Relaxed structures from a DFT study of a free-standing (101) film of 8 cation layers cut from polar orthorhombic (Pca21) ZrO2; polar axis c, at -3% biaxial strain, bare, faces named by its polarization as cut

They can include metastable forms, forms that only their symmetry keeps from distorting, and reference structures, such as a clean host or a free molecule. Many lattices were held, and may come from another functional. Learned potentials proposed many of the starting structures, and made any amorphous part.

A bulk crystal (ZrO2), relaxed in r2SCAN+rVV10 with the lattice of the film's plane held:
{"group": "Pc", "cell": {"a": 5.076, "b": 4.91, "c": 5.274, "beta": 93.31}, "sites": [["O", "2a", 0.0084, 0.4524, 0.7347], ["O", "2a", 0.3829, 0.0793, 0.1289], ["O", "2a", 0.5089, 0.4574, 0.7618], ["O", "2a", 0.8855, 0.0764, 0.3748], ["Zr", "2a", 0.2591, 0.2718, 0.4667], ["Zr", "2a", 0.7573, 0.2674, 0.0331]]}

A film (32 O and 16 Zr atoms), relaxed in r2SCAN+rVV10:
48
Lattice="4.9104 0 0 0 7.1055 0 0 0 29.2" pbc="T T F"
O 1.908 5.76 6.981
O 4.804 2.375 7.617
O 2.271 1.923 7.778
Zr 1.144 0.213 7.908
Zr 1.133 3.992 7.889
O 4.722 5.577 8.151
O 2.584 4.115 9.217
Zr 3.58 2.147 9.27
O 2.381 7.056 9.581
O 4.872 0.537 9.718
Zr 3.848 5.6 9.93
O 0.071 3.677 9.987
O 2.4 2.198 11.039
Zr 1.404 0.341 11.445
O 2.528 5.286 11.68
O 0.087 5.785 11.652
Zr 1.171 3.678 11.776
O 0.171 1.807 12.179
O 2.636 0.385 13.058
Zr 3.618 5.54 13.432
O 2.511 3.418 13.6
O 0.072 3.954 13.591
Zr 3.882 1.854 13.82
O 4.863 7.031 14.159
O 2.408 5.612 15.044
Zr 1.427 3.683 15.38
O 2.527 1.582 15.61
O 0.054 2.121 15.603
Zr 1.162 7.104 15.772
O 0.179 5.152 16.145
O 2.625 3.73 17.023
Zr 3.625 1.859 17.426
O 0.072 0.25 17.523
O 2.542 6.861 17.552
Zr 3.857 5.195 17.756
O 4.853 3.339 18.163
O 2.526 1.86 19.219
Zr 1.392 7.041 19.274
O 2.416 5.001 19.482
O 4.834 5.586 19.619
Zr 1.122 3.39 19.933
O 0.128 1.421 19.987
O 2.265 7.066 21.053
Zr 3.584 1.548 21.313
Zr 3.598 5.326 21.294
O 4.721 3.611 21.423
O 2.345 3.166 21.586
O 4.363 6.883 22.219

A film (32 O and 16 Zr atoms), relaxed in r2SCAN+rVV10:
48
Lattice="4.9104 0 0 0 7.1055 0 0 0 29.2" pbc="T T F"
O 1.868 5.802 6.985
O 4.757 2.421 7.61
O 2.222 1.971 7.775
Zr 1.101 0.256 7.908
Zr 1.088 4.034 7.89
O 4.677 5.622 8.145
O 2.54 4.159 9.222
Zr 3.537 2.191 9.263
O 2.343 7.103 9.578
O 4.834 0.582 9.716
Zr 3.811 5.645 9.926
O 0.032 3.721 9.981
O 2.369 2.241 11.038
Zr 1.372 0.386 11.446
O 0.056 5.827 11.644
O 2.497 5.335 11.68
Zr 1.143 3.724 11.767
O 0.141 1.854 12.176
O 2.608 0.431 13.056
Zr 3.593 5.585 13.429
O 2.484 3.464 13.597
O 0.047 4.001 13.586
Zr 3.855 1.901 13.818
O 4.841 7.076 14.151
O 2.385 5.659 15.044
Zr 1.4 3.729 15.378
O 2.502 1.628 15.609
O 0.028 2.167 15.599
Zr 1.139 0.044 15.766
O 0.153 5.199 16.14
O 2.599 3.776 17.02
Zr 3.599 1.906 17.428
O 0.043 0.294 17.516
O 2.514 6.909 17.551
Zr 3.829 5.244 17.751
O 4.826 3.387 18.157
O 2.491 1.909 19.216
Zr 1.359 7.088 19.269
O 2.382 5.047 19.478
O 4.801 5.632 19.617
Zr 1.084 3.438 19.931
O 0.088 1.468 19.977
O 2.227 0.007 21.051
Zr 3.546 1.597 21.308
Zr 3.56 5.375 21.29
O 4.678 3.655 21.418
O 2.303 3.211 21.586
O 4.326 6.931 22.215
